Relaxed structures: C2/m SrBi2O4(100) on Fm-3m MnS(100)

3 cells of SrBi2O4(100) on 3 of MnS(100), with [011] along [01-1]; the film is strained by +3.6% and −2.4% in the plane and −0.3% along its normal. The learned potential PET-MAD placed the film on the substrate, for up to three pairs of terminations. DFT then relaxed up to 6 Å on each side of the interface, with the rest of the substrate held and the rest of the film rigid, and the same atoms of each slab alone.

The interface (24 Bi, 42 Mn, 48 O, 42 S and 12 Sr atoms), relaxed in r2SCAN+rVV10:
168
Lattice="0 7.261 0 -10.9381 0 0 0 0 50.4" pbc="T T F"
S -9.116 1.75 7.684
S -5.47 1.75 7.684
S -1.824 1.75 7.684
S -9.116 5.382 7.684
S -5.47 5.382 7.684
S -1.824 5.382 7.684
Mn -7.295 3.568 7.871
Mn -3.648 3.568 7.871
Mn -0.003 3.568 7.871
Mn -7.294 7.199 7.869
Mn -3.648 7.199 7.869
Mn -0.002 7.199 7.869
Mn -9.116 1.754 10.303
Mn -5.47 1.754 10.303
Mn -1.824 1.754 10.303
Mn -9.116 5.384 10.303
Mn -5.47 5.384 10.303
Mn -1.824 5.384 10.303
S -7.293 3.567 10.387
S -3.647 3.567 10.387
S 0 3.567 10.387
S -7.292 7.198 10.385
S -3.646 7.198 10.385
S 0 7.198 10.385
S -9.115 1.753 12.96
S -5.469 1.753 12.96
S -1.823 1.753 12.96
Mn -7.292 3.568 12.96
Mn -3.646 3.568 12.96
Mn 0 3.568 12.96
S -9.115 5.383 12.96
S -5.469 5.383 12.96
S -1.823 5.383 12.96
Mn -7.292 7.199 12.96
Mn -3.646 7.199 12.96
Mn 0 7.199 12.96
Mn -9.115 1.768 15.532
Mn -5.469 1.768 15.532
Mn -1.823 1.768 15.532
S -7.292 3.584 15.532
S -3.646 3.584 15.532
S 0 3.584 15.532
Mn -9.115 5.399 15.532
Mn -5.469 5.399 15.532
Mn -1.823 5.399 15.532
S -7.292 7.214 15.532
S -3.646 7.214 15.532
S 0 7.214 15.532
S -9.115 1.784 18.105
S -5.469 1.784 18.105
S -1.823 1.784 18.105
Mn -7.292 3.599 18.105
Mn -3.646 3.599 18.105
Mn 0 3.599 18.105
S -9.115 5.415 18.105
S -5.469 5.415 18.105
S -1.823 5.415 18.105
Mn -7.292 7.23 18.105
Mn -3.646 7.23 18.105
Mn 0 7.23 18.105
Mn -1.801 1.723 20.716
Mn -5.466 1.777 20.748
S -7.31 3.585 20.674
S -3.638 3.595 20.666
S 0 3.592 20.665
Mn -5.479 5.377 20.728
S -7.29 7.232 20.667
S -3.661 7.212 20.664
S 0 7.211 20.697
Mn -9.147 1.729 20.768
Mn -9.159 5.436 20.766
Mn -1.781 5.434 20.778
Mn -7.306 0.035 23.117
Mn -10.93 3.639 23.109
Mn -7.298 3.638 23.135
Mn -3.643 3.626 23.119
Mn -3.634 7.259 23.125
S -1.845 1.784 23.268
S -5.495 5.465 23.31
S -9.108 1.821 23.384
S -5.46 1.814 23.384
S -9.11 5.403 23.358
S -1.853 5.387 23.393
Mn -10.935 0.005 23.832
O -10.917 0.069 25.895
Bi -1.376 1.979 26.503
Bi -8.582 6.739 26.485
Bi -4.99 4.369 26.605
O -2.5 0.207 26.881
O -3.493 2.658 26.915
Bi -1.118 5.669 26.863
Bi -4.736 0.892 26.982
O -6.181 2.64 27.02
O -9.838 5.115 27.032
O -7.151 5.096 26.952
Bi -8.388 3.293 27.056
O -8.372 0.293 28.347
O -0.751 2.417 28.407
O -4.535 4.974 28.491
O -1.046 5.895 28.881
O -4.754 0.937 28.995
O -8.374 3.416 29.058
Sr -3.345 2.892 29.638
Sr -6.937 5.33 29.637
Sr -10.607 0.496 29.691
Sr -7.034 1.573 30.108
Sr -10.65 4.024 30.059
Sr -3.342 6.418 30.101
O -1.955 1.105 30.759
O -5.599 3.499 30.757
O -9.211 5.943 30.756
O -9.423 1.944 31.283
O -2.131 4.364 31.283
O -5.777 6.784 31.283
Bi -1.947 1.188 32.764
Bi -5.593 3.608 32.764
Bi -9.239 6.029 32.764
O -6.817 1.825 32.917
O -4.152 1.849 32.892
O -10.463 4.245 32.917
O -7.798 4.27 32.892
O -3.171 6.666 32.917
O -0.506 6.69 32.892
Bi -5.356 0.099 33.194
Bi -9.002 2.519 33.194
Bi -1.71 4.939 33.194
Bi -10.838 0.233 36.077
Bi -3.546 2.653 36.077
Bi -7.192 5.073 36.077
O -4.751 0.9 36.376
O -2.086 0.926 36.356
O -8.397 3.321 36.376
O -5.732 3.346 36.356
O -1.105 5.741 36.376
O -9.378 5.766 36.356
Bi -6.954 1.563 36.508
Bi -10.6 3.983 36.508
Bi -3.308 6.403 36.508
O -10.416 0.805 37.988
O -3.124 3.225 37.988
O -6.77 5.646 37.988
O -6.959 1.648 38.522
O -10.605 4.068 38.522
O -3.313 6.488 38.522
Sr -1.894 1.162 39.155
Sr -5.54 3.583 39.155
Sr -9.186 6.003 39.155
Sr -9.241 2.244 39.654
Sr -1.949 4.664 39.654
Sr -5.595 7.084 39.654
O -4.175 1.768 40.28
O -7.821 4.188 40.28
O -0.528 6.608 40.28
O -8.012 0.17 40.817
O -0.72 2.59 40.817
O -4.366 5.01 40.817
Bi -4.197 1.835 42.291
Bi -7.843 4.255 42.291
Bi -0.551 6.675 42.291
O -5.412 0.052 42.417
O -2.748 0.074 42.353
O -9.058 2.473 42.417
O -6.394 2.495 42.353
O -10.04 4.915 42.353
O -1.766 4.893 42.417
Bi -7.588 0.761 42.707
Bi -0.296 3.181 42.707
Bi -3.942 5.602 42.707

The strained slab of C2/m SrBi2O4(100) alone (24 Bi, 48 O and 12 Sr atoms), relaxed in r2SCAN+rVV10:
84
Lattice="0 7.261 0 -10.9381 0 0 0 0 30.24" pbc="T T F"
Bi -1.33 1.959 7.037
Bi -4.976 4.38 7.036
Bi -8.621 6.801 7.036
O -2.517 0.235 7.422
O -10.79 0.26 7.353
O -6.162 2.655 7.422
O -3.498 2.68 7.353
O -9.808 5.077 7.423
O -7.144 5.102 7.352
Bi -4.716 0.899 7.491
Bi -8.362 3.321 7.491
Bi -1.07 5.74 7.491
O -8.181 0.169 8.91
O -0.889 2.588 8.91
O -4.535 5.009 8.91
O -4.734 0.979 9.494
O -8.379 3.399 9.494
O -1.088 5.819 9.494
Sr -10.598 0.507 10.096
Sr -3.306 2.927 10.095
Sr -6.952 5.348 10.095
Sr -7.011 1.586 10.612
Sr -10.657 4.006 10.612
Sr -3.365 6.426 10.612
O -1.941 1.107 11.237
O -5.587 3.528 11.237
O -9.233 5.948 11.237
O -9.43 1.945 11.765
O -2.138 4.365 11.765
O -5.784 6.785 11.765
Bi -1.954 1.189 13.246
Bi -5.6 3.609 13.246
Bi -9.246 6.029 13.246
O -6.825 1.826 13.4
O -4.159 1.85 13.375
O -10.47 4.246 13.4
O -7.805 4.271 13.375
O -3.178 6.667 13.4
O -0.513 6.691 13.375
Bi -5.363 0.1 13.677
Bi -9.009 2.52 13.677
Bi -1.717 4.94 13.677
Bi -10.845 0.233 16.56
Bi -3.553 2.654 16.56
Bi -7.199 5.074 16.56
O -2.093 0.927 16.838
O -5.739 3.347 16.838
O -9.385 5.767 16.838
O -4.758 0.901 16.859
O -8.404 3.322 16.859
O -1.112 5.742 16.859
Bi -6.961 1.563 16.99
Bi -10.607 3.984 16.99
Bi -3.315 6.404 16.99
O -10.423 0.806 18.471
O -3.131 3.226 18.471
O -6.777 5.647 18.471
O -6.966 1.649 19.005
O -10.612 4.069 19.005
O -3.32 6.489 19.005
Sr -1.901 1.163 19.637
Sr -5.547 3.584 19.637
Sr -9.193 6.004 19.637
Sr -9.248 2.244 20.137
Sr -1.956 4.665 20.137
Sr -5.602 7.085 20.137
O -4.182 1.768 20.763
O -7.828 4.189 20.763
O -0.536 6.609 20.763
O -8.019 0.171 21.3
O -0.727 2.591 21.3
O -4.373 5.011 21.3
O -2.755 0.075 22.836
Bi -4.205 1.836 22.774
O -6.401 2.496 22.836
Bi -7.851 4.256 22.774
O -10.047 4.916 22.836
Bi -0.559 6.676 22.774
O -5.419 0.053 22.9
O -9.065 2.473 22.9
O -1.773 4.894 22.9
Bi -7.596 0.762 23.189
Bi -0.303 3.182 23.189
Bi -3.95 5.603 23.189
